Relaxed structures: amorphous Hf67Sr22Ti11 oxide

A learned potential made each cell by melting and quenching, and DFT then relaxed it at 0 K.

A cell of the glass, with its volume free (Hf24O64Sr8Ti4), relaxed in r2SCAN+rVV10:
100
Lattice="11.0169 0 0 0 11.0169 0 0 0 11.0169" pbc="T T T"
O 6.058 8.266 0.104
O 0.872 3.605 0.17
O 0.01 10.344 0.34
Sr 3.844 4.495 0.374
O 10.18 1.644 0.593
O 1.045 7.927 0.596
O 3.672 6.923 0.862
O 7.921 2.749 1.028
O 6.163 5.241 1.027
Hf 9.862 3.621 1.072
Sr 9.591 8.355 1.076
O 5.041 0.387 1.253
O 2.497 1.16 1.438
O 10.28 5.728 1.53
O 4.815 2.941 1.828
Sr 7.525 0.48 1.9
Hf 0.494 0.713 1.935
Hf 2.206 7.252 2.071
Hf 6.621 3.789 2.176
Ti 4.024 1.388 2.427
O 2.328 5.323 2.492
Sr 5.648 7.189 2.502
O 0.214 2.699 2.689
O 8.134 7.153 2.709
O 8.694 4.173 2.911
O 9.876 0.391 3.164
Ti 9.401 5.845 3.203
O 1.326 10.481 3.34
O 3.213 8.32 3.353
Hf 1.49 3.893 3.583
O 10.029 8.479 3.637
O 6.329 2.01 3.703
O 5.834 4.899 3.744
O 4.194 0.064 3.752
O 7.253 9.994 3.923
O 3.239 2.765 3.993
O 0.055 5.264 4.187
Hf 10.715 10.097 4.537
Sr 9.058 2.43 4.673
Hf 8.165 8.155 4.684
O 6.238 7.692 4.795
Hf 3.031 9.683 4.843
Hf 5.961 0.233 4.86
Hf 5.181 3.475 4.92
O 8.639 6.09 4.953
O 1.25 3.388 5.537
O 1.142 9.111 5.61
O 2.204 0.46 5.801
O 4.94 9.905 5.895
O 4.728 1.618 5.96
Ti 2.835 2.214 5.975
O 6.807 3.519 5.98
O 9.252 9.452 6.001
O 7.539 0.873 6.071
O 10.438 0.678 6.164
O 3.408 8.011 6.171
Hf 0.146 5.09 6.299
O 3.891 3.854 6.52
O 9.373 4.037 6.484
Hf 7.468 5.335 6.5
Hf 5.389 8.001 6.562
O 1.983 5.876 6.683
O 5.459 5.943 6.827
O 10.62 7.014 6.782
O 7.769 7.416 6.95
Ti 8.796 0.149 7.087
Hf 1.554 7.843 7.186
Hf 1.034 0.397 7.569
O 2.192 2.081 7.678
Hf 3.636 5.421 7.849
Hf 9.389 8.325 7.932
O 7.864 9.888 8.018
Sr 5.978 2.169 8.105
O 1.953 9.71 8.056
O 0.168 4.406 8.231
O 7.628 4.459 8.311
Hf 9.449 3.452 8.482
O 10.362 10.335 8.477
O 8.494 1.501 8.566
O 5.511 8.44 8.55
O 2.806 7.222 8.785
O 10.917 1.884 8.883
O 0.238 7.996 8.961
O 2.599 4.47 9.225
O 5.566 0.077 9.533
O 4.896 5.8 9.505
Hf 1.742 2.694 9.632
O 8.532 7.982 9.709
Hf 6.849 9.508 9.74
O 1.822 0.482 9.79
Hf 9.747 0.516 10.06
O 3.76 2.285 10.055
Sr 7.309 5.917 10.147
Hf 4.354 7.662 10.088
Hf 1.335 9.392 10.061
Sr 0.594 5.832 10.156
O 9.393 4.368 10.286
Hf 3.913 0.383 10.606
O 3.272 9.407 10.604
O 8.236 10.502 10.89

A cell of the glass, with its volume free (Hf24O64Sr8Ti4), relaxed in r2SCAN+rVV10:
100
Lattice="10.9682 0 0 0 10.9682 0 0 0 10.9682" pbc="T T T"
O 7.037 6.391 0.031
O 1.031 1.92 0.236
O 8.935 4.485 0.408
O 0.76 4.987 0.405
O 5.333 10.682 0.515
Sr 8.149 0.921 0.558
O 2.345 10.683 0.558
O 3.87 2.03 0.691
Hf 10.649 3.412 1.03
O 2.298 7.456 1.021
Hf 9.524 9.106 0.955
O 7.583 9.518 1.01
O 5.619 3.923 1.265
O 5.195 7.839 1.304
Sr 2.921 4.557 1.45
Ti 2.219 1.233 1.615
O 9.162 7.225 1.773
Hf 6.276 6.046 1.881
Hf 0.404 6.699 1.855
O 0.422 8.906 1.911
Hf 5.871 9.586 2.1
O 1.293 2.869 2.339
O 9.491 10.762 2.259
O 9.202 2.539 2.377
Hf 5.237 2.21 2.46
O 10.54 4.895 2.662
Hf 3.52 7.575 2.724
O 6.653 0.739 2.762
O 4.516 5.832 2.75
O 4.073 9.56 2.928
O 1.443 0.328 3.058
O 7.737 5.305 3.133
O 1.922 6.193 3.15
O 3.464 1.715 3.242
O 6.586 7.668 3.437
Ti 9.055 4.036 3.683
Hf 10.937 9.879 3.661
Hf 8.543 0.994 3.801
O 10.745 7.258 3.846
Hf 8.715 7.094 3.932
O 5.528 3.306 3.999
Hf 1.289 2.124 4.24
O 8.977 9.2 4.25
O 10.466 0.799 4.529
O 2.368 3.991 4.625
Hf 0.661 5.4 4.625
O 8.267 2.813 4.748
O 10.854 3.459 4.764
O 3.809 7.658 4.766
O 9.442 5.442 4.997
O 1.264 9.25 4.955
Sr 3.464 10.56 4.992
Hf 4.178 3.719 5.386
Hf 5.627 7.404 5.399
O 7.89 0.36 5.597
O 7.726 7.328 5.768
O 5.892 9.321 5.899
O 1.851 1.542 6.118
O 5.261 5.333 6.09
Hf 7.998 9.401 6.13
O 4.343 1.941 6.326
O 0.926 6.307 6.379
Sr 10.04 2.01 6.589
Sr 7.778 5.059 6.741
Hf 1.049 8.285 6.689
O 10.04 8.896 6.777
O 2.699 9.463 6.953
O 3.264 4.027 7.356
Sr 6.407 1.122 7.55
Ti 2.801 2.129 7.628
O 8.215 2.884 7.727
O 5.534 7.317 7.734
Hf 4.488 5.517 8.135
Hf 4.005 8.692 8.078
O 7.94 9.959 8.066
O 2.999 6.888 8.175
O 10.4 0.489 8.348
O 0.998 2.888 8.36
Hf 9.868 9.562 8.71
O 5.081 10.328 8.673
O 0.764 8.581 8.75
O 2.194 0.742 8.908
O 6.171 4.483 8.882
Sr 1.195 5.365 8.876
O 9.106 5.407 8.871
O 4.342 1.96 9.013
Ti 0.529 1.486 9.438
Hf 8.265 3.577 9.536
O 3.302 9.095 9.904
O 3.752 4.817 9.966
O 8.796 8.351 10.001
Sr 6.449 8.61 9.986
Hf 3.914 0.189 10.146
O 6.854 2.287 10.202
O 9.794 2.396 10.237
Hf 5.11 3.35 10.275
Hf 9.002 6.359 10.633
O 10.648 10.187 10.592
Hf 1.47 8.905 10.774
O 10.875 7.392 10.909

A cell of the glass, with its volume free (Hf24O64Sr8Ti4), relaxed in r2SCAN+rVV10:
100
Lattice="11.1281 0 0 0 11.1281 0 0 0 11.1281" pbc="T T T"
O 1.655 1.285 0.031
O 7.517 2.625 0.014
Hf 9.321 3.529 0.034
O 2.95 5.638 0.43
Hf 9.118 6.617 0.432
O 1.615 9.155 0.408
O 10.827 5.064 0.579
Hf 6.065 7.287 0.649
Hf 3.605 1.345 0.743
O 5.66 5.17 0.745
Hf 3.585 9.371 0.688
Sr 7.47 0.447 1.017
O 5.721 9.337 1.388
O 8.491 4.918 1.617
O 10.272 2.725 1.699
O 3.017 3.081 1.709
Sr 1.274 7.024 1.65
O 7.908 7.989 1.725
O 5.377 1.213 1.77
Sr 0.383 0.446 1.926
Hf 4.046 4.691 1.986
O 2.999 10.93 1.981
O 10.066 6.839 2.311
Hf 10.278 4.528 2.636
O 3.299 8.382 2.582
O 5.675 6.982 2.756
O 9.273 10.24 2.848
O 7.6 1.692 3.202
O 5.357 3.64 3.221
Ti 9.454 8.305 3.223
Hf 6.607 8.924 3.154
Ti 5.75 1.851 3.442
O 0.796 5.278 3.453
O 3.273 5.78 3.475
Hf 3.138 10.062 3.784
Sr 7.195 5.105 3.866
O 4.443 0.347 4.137
Ti 4.286 7.222 4.094
O 1.342 10.769 4.057
O 10.828 8.166 4.306
O 7.024 10.54 4.322
Hf 8.797 0.504 4.43
O 9.422 4.138 4.421
O 7.98 7.857 4.368
O 5.018 9.009 4.432
O 10.596 1.506 4.609
Hf 1.671 5.784 5.147
O 2.788 7.719 5.169
O 5.862 1.711 5.328
O 5.578 6.617 5.368
O 9.634 10.303 5.796
Hf 5.565 10.757 5.819
Hf 0.744 0.372 5.852
Hf 10.106 3.099 6.011
O 3.287 4.975 6.011
O 0.864 4.047 6.068
O 2.307 1.528 6.23
O 8.395 1.825 6.162
Ti 7.128 7.632 6.276
Hf 10.432 8.424 6.321
O 6.851 4.512 6.38
O 1.013 9.578 6.412
O 0.786 6.953 6.583
O 6.903 9.321 6.694
O 3.85 9.982 6.665
O 8.844 7.013 6.772
Hf 6.545 2.511 6.982
Hf 2.507 3.326 7.143
Hf 4.997 5.383 7.065
Hf 2.552 8.47 7.132
O 10.828 1.379 7.381
O 4.601 3.241 7.351
O 9.614 4.423 7.38
O 6.176 0.602 7.624
O 6.55 6.697 7.744
O 3.907 7.042 7.683
Sr 8.69 10.861 7.987
Hf 8.019 5.305 8.075
O 10.257 8.844 8.265
Sr 3.816 0.607 8.525
O 7.125 3.548 8.717
O 2.188 4.942 8.734
Sr 0.011 5.968 8.694
O 2.089 2.321 8.789
O 1.591 10.561 8.811
O 1.868 7.81 9.038
O 4.993 5.199 9.196
Hf 0.545 1.139 9.34
Hf 3.344 6.368 9.581
O 10.563 2.749 9.893
O 8.919 5.201 9.932
Hf 0.402 9.215 9.854
O 10.371 10.884 10.245
O 4.515 2.52 10.443
Hf 5.964 3.768 10.384
O 7.447 7.152 10.472
O 10.607 7.601 10.733
O 4.149 10.88 10.693
O 4.399 7.797 10.754
Sr 1.596 3.715 10.866

A cell of the glass, with its volume free (Hf24O64Sr8Ti4), relaxed in r2SCAN+rVV10:
100
Lattice="11.026 0 0 0 11.026 0 0 0 11.026" pbc="T T T"
O 6.807 6.839 0.027
O 0.906 0.596 0.323
Hf 9.061 7.426 0.337
O 10.595 8.725 0.377
O 6.202 1.109 0.501
Hf 7.251 10.361 0.507
Sr 3.602 10.754 0.556
O 9.286 0.202 0.703
O 2.139 4.895 1.165
O 4.782 4.484 1.309
O 2.912 2.037 1.36
O 10.714 3.176 1.446
O 2.389 8.637 1.383
Hf 0.069 5.167 1.511
Hf 6.57 5.303 1.564
Hf 3.227 6.758 1.636
O 8.168 8.823 1.558
O 9.02 5.983 1.728
Hf 0.964 1.71 2.037
O 5.13 6.944 2.224
O 7.474 0.094 2.444
O 1.184 6.742 2.447
Hf 3.326 3.632 2.481
Hf 6.113 1.48 2.559
O 7.14 3.294 2.603
Hf 9.338 10.358 2.68
O 4.757 10.95 2.873
O 10.615 0.785 3.143
Hf 1.325 8.663 3.167
O 10.412 8.79 3.254
O 1.698 2.953 3.534
O 3.195 5.561 3.531
O 2.113 10.577 3.492
O 10.779 5.05 3.635
O 6.648 5.588 3.637
O 4.703 2.753 3.693
Sr 9.532 2.958 3.738
O 3.431 8.296 3.804
Sr 8.46 7.308 4.138
Ti 3.746 10.093 4.071
Ti 1.296 5.729 4.252
Hf 4.945 6.694 4.29
O 8.494 10.152 4.541
O 6.931 1.522 4.624
Hf 6.451 3.645 4.634
O 6.112 8.171 4.948
O 1.05 7.447 4.98
O 8.232 4.044 5.343
O 5.151 5.007 5.462
Ti 7.952 0.269 5.74
O 1.845 4.867 5.725
O 9.334 1.689 5.853
Sr 3.018 2.741 5.865
O 3.911 10.25 5.971
O 4.12 7.106 6.373
O 9.08 7.918 6.429
O 0.735 10.108 6.408
O 5.604 2.906 6.732
Hf 5.337 8.776 6.721
Hf 0 8.152 6.77
O 6.73 10.304 6.913
Hf 10.742 0.867 7.062
O 9.181 10.62 7.129
Hf 8.721 3.396 7.227
Hf 2.449 6.135 7.177
Ti 5.352 4.642 7.263
O 0.223 6.192 7.339
O 10.774 3.2 7.398
O 1.833 1.125 7.461
O 7.246 4.898 7.506
O 3.561 4.39 7.609
O 1.937 8.126 7.62
Hf 2.467 10.065 7.592
Hf 8.374 8.921 8.051
O 6.516 7.936 8.164
O 7.896 2.053 8.35
O 4.224 9.195 8.479
Sr 5.799 1.036 8.563
O 10.441 8.944 8.609
Hf 0.15 4.75 8.846
O 10.603 0.992 9.046
O 5.4 5.661 9.038
O 9.192 4.413 9.052
O 1.973 5.723 9.055
Hf 7.465 5.553 9.397
O 8.687 7.203 9.381
O 1.673 10.259 9.437
Hf 1.68 1.449 9.561
O 3.631 1.482 9.61
O 1.152 3.319 9.848
O 8.283 10.043 9.794
Hf 5.269 7.761 9.854
Sr 3.551 4.243 10.143
Sr 1.423 7.811 10.083
Hf 10.461 10.366 10.256
Sr 8.813 2.464 10.648
O 10.758 5.951 10.722
O 3.693 6.965 10.733
O 7.284 4.298 10.946
O 5.595 9.412 10.914

A cell of the glass, with its volume free (Hf25O66Sr8Ti4), relaxed in r2SCAN+rVV10:
103
Lattice="11.1097 0 0 0 11.1097 0 0 0 11.1097" pbc="T T T"
O 7.466 9.749 0.141
O 4.24 2.743 0.229
O 0.939 8.197 0.425
Hf 2.542 9.684 0.386
O 10.397 2.994 0.566
Hf 8.741 1.88 0.821
O 2.406 4.4 0.784
O 6.652 1.146 0.897
O 6.328 7.143 0.886
O 3.498 8.015 0.918
Hf 2.007 6.51 1.164
Hf 10.557 9.542 1.155
Hf 5.934 10.391 1.236
O 3.919 10.777 1.471
O 9.547 0.154 1.594
Sr 8.995 5.21 1.598
O 0.259 5.565 1.58
O 9.021 7.971 1.591
O 1.968 1.97 1.68
Hf 0.728 3.595 1.723
Hf 3.96 3.556 2.034
O 3.859 5.77 2.152
O 1.379 10.198 2.156
Ti 5.799 6.118 2.344
O 5.849 4.269 2.428
O 8.642 2.888 2.648
O 6.759 9.615 2.942
Hf 2.78 0.618 2.978
O 4.336 1.868 3.101
O 1.931 7.23 3.135
O 7.461 6.41 3.219
O 10.518 9.022 3.185
O 0.02 3.272 3.543
O 2.613 4.053 3.548
Hf 8.409 8.513 3.611
Sr 10.365 0.563 3.857
Sr 6.558 2.145 3.876
O 5.146 6.874 3.948
Hf 1.322 8.925 4.138
Hf 3.199 6.016 4.171
O 2.978 10.126 4.234
O 1.666 1.491 4.452
Hf 9.349 3.549 4.565
O 9.806 5.553 4.815
O 7.436 4.135 4.944
Ti 1.543 3.259 5.009
Sr 5.083 9.279 4.978
O 8.9 9.896 5.012
O 8.833 1.788 5.221
Hf 6.654 5.915 5.216
O 1.623 5.32 5.371
O 7.731 7.686 5.364
O 0.523 10.336 5.412
O 2.967 7.634 5.54
O 0.182 7.848 5.624
O 4.637 5.149 5.726
Ti 0.024 6.043 5.901
O 5.604 2.098 6.125
O 11.021 3.331 6.075
O 2.669 2.904 6.416
O 5.633 7.434 6.546
Hf 10.178 9.467 6.523
Sr 2.206 0.371 6.682
O 4.263 10.366 6.96
Hf 4.544 3.409 7.06
Hf 3.879 6.85 7.115
Sr 7.746 1.856 7.258
O 7.459 5.665 7.253
Hf 7.451 7.696 7.498
O 9.399 7.94 7.626
O 0.049 5.568 7.674
O 9.246 10.794 7.878
Hf 11.088 3.548 8.105
O 3.624 5.148 8.064
O 0.488 9.749 8.121
O 6.789 9.483 8.216
O 0.433 1.439 8.445
O 6.319 3.514 8.473
O 9.165 3.681 8.482
O 4.137 8.065 8.702
Hf 4.786 10.098 8.777
O 4.015 2.644 8.919
Ti 10.817 11.031 9.145
Hf 7.699 4.875 9.169
O 6.204 0.633 9.313
Sr 0.063 7.367 9.301
O 6.805 7.052 9.407
O 1.38 3.813 9.466
Hf 7.957 10.57 9.504
O 3.078 10.633 9.748
Hf 3.274 4.441 9.932
O 9.132 0.957 10.077
Hf 5.835 2.451 10.203
O 9.552 9.131 10.225
O 2.707 6.409 10.286
Sr 2.1 1.625 10.372
O 8.994 6.066 10.394
O 5.11 5.207 10.482
Hf 4.725 7.229 10.51
O 5.148 9.317 10.738
O 7.55 3.428 10.815
O 0.593 10.729 10.8
Hf 8.055 7.784 10.955

A cell of the glass, with its volume free (Hf24O64Sr8Ti4), relaxed in r2SCAN+rVV10:
100
Lattice="10.911 0 0 0 10.911 0 0 0 10.911" pbc="T T T"
Hf 2.337 1.329 0.347
O 6.122 3.112 0.31
Sr 8.843 3.432 0.27
Sr 2.377 5.985 0.352
O 0.419 10.734 0.555
Hf 9.138 10.756 0.679
O 3.453 3.548 0.913
O 7.247 10.445 1.287
Hf 6.484 5.686 1.441
Sr 4.541 9.094 1.38
O 4.141 0.877 1.452
O 9.838 7.287 1.637
O 9.612 1.529 1.656
Hf 0.759 8.797 1.867
Hf 4.918 2.652 2.024
O 0.879 4.988 1.969
O 1.445 2.043 2.074
O 2.527 7.798 2.127
O 5.977 7.326 2.199
O 8.26 4.898 2.253
O 9.88 9.86 2.487
O 6.699 1.965 2.777
O 5.861 4.397 2.975
Hf 10.192 5.717 3.026
O 1.417 10.381 2.971
Hf 10.903 0.979 3.131
Hf 1.914 3.729 3.206
Hf 6.976 10.898 3.265
O 5.265 10.1 3.394
O 0.429 7.632 3.604
O 3.756 2.803 3.697
O 3.409 5.364 3.692
Hf 7.715 3.479 3.818
O 9.744 3.871 3.8
O 8.764 1.587 4.085
O 7.822 9.281 4.103
Sr 3.307 0.303 4.197
Hf 2.352 6.997 4.164
Hf 9.652 8.721 4.258
O 0.917 2.415 4.463
O 0.885 5.116 4.477
O 8.946 6.749 4.519
Sr 5.98 7.84 4.562
Ti 4.713 4.351 4.771
O 3.588 8.342 4.807
O 10.235 10.674 4.951
O 6.071 2.987 5.255
O 6.922 0.346 5.429
Ti 8.726 0.829 5.725
Hf 10.669 3.746 5.695
O 5.886 5.504 5.655
O 8.312 4.224 5.795
O 10.522 8.505 6.088
O 1.778 10.824 6.127
O 3.664 4.064 6.228
O 2.165 6.716 6.288
O 4.344 0.466 6.491
O 10.183 1.88 6.461
Hf 8.462 6.236 6.512
O 10.332 5.562 6.701
Ti 0.254 10.283 6.711
O 7.362 7.932 6.795
Ti 6.001 0.851 6.986
Hf 6.599 3.792 7.055
Sr 3.589 9.099 7.128
O 7.804 1.933 7.181
O 1.15 3.751 7.222
O 9.084 10.522 7.304
Hf 0.479 7.133 7.361
Sr 2.622 1.87 7.543
Hf 3.225 5.498 7.646
O 1.25 8.951 7.939
O 7.483 5.378 8.065
O 6.418 10.443 8.136
O 5.621 2.336 8.23
O 5.146 4.733 8.307
O 4.317 7.099 8.302
Hf 8.003 9.049 8.318
Hf 9.485 1.506 8.413
O 9.443 7.363 8.363
O 0.316 0.359 8.46
O 9.688 3.384 8.836
O 1.477 6.145 8.762
Hf 0.64 4.143 9.139
O 2.824 4.276 9.248
Hf 6.083 6.455 9.19
O 6.676 8.312 9.617
O 3.741 1.739 9.818
Hf 0.899 9.737 9.782
Hf 4.588 3.542 9.917
O 8.455 1.056 10.077
O 1.083 2.464 10.12
O 9.404 9.272 10.085
Sr 5.968 0.62 10.292
O 2.701 10.275 10.352
O 10.52 5.34 10.459
Hf 9.565 7.045 10.563
O 7.738 6.094 10.734
O 5.068 5.686 10.798
O 0.754 8.008 10.821
